Relaxed structures from a DFT study of a free-standing 1.83 nm thick (001) film of TiAl (P4/mmm); indices of the four-atom cell, 9 atomic layers, both faces Al-terminated

They can include metastable forms, forms that only their symmetry keeps from distorting, and reference structures, such as a clean host or a free molecule. Many lattices were held, and may come from another functional.

A film (5 Al and 4 Ti atoms), relaxed in PBEsol:
9
Lattice="2.8119 0 0 0 2.8119 0 0 0 31.3" pbc="T T F"
Al 0 0 7.741
Ti 1.406 1.406 9.604
Al 0 0 11.643
Ti 1.406 1.406 13.645
Al 0 0 15.65
Ti 1.406 1.406 17.655
Al 0 0 19.657
Ti 1.406 1.406 21.696
Al 0 0 23.559

A film (5 Al and 4 Ti atoms), relaxed in r2SCAN:
9
Lattice="2.8119 0 0 0 2.8119 0 0 0 31.3" pbc="T T F"
Al 0 0 7.661
Ti 1.406 1.406 9.537
Al 0 0 11.604
Ti 1.406 1.406 13.631
Al 0 0 15.65
Ti 1.406 1.406 17.669
Al 0 0 19.696
Ti 1.406 1.406 21.763
Al 0 0 23.639
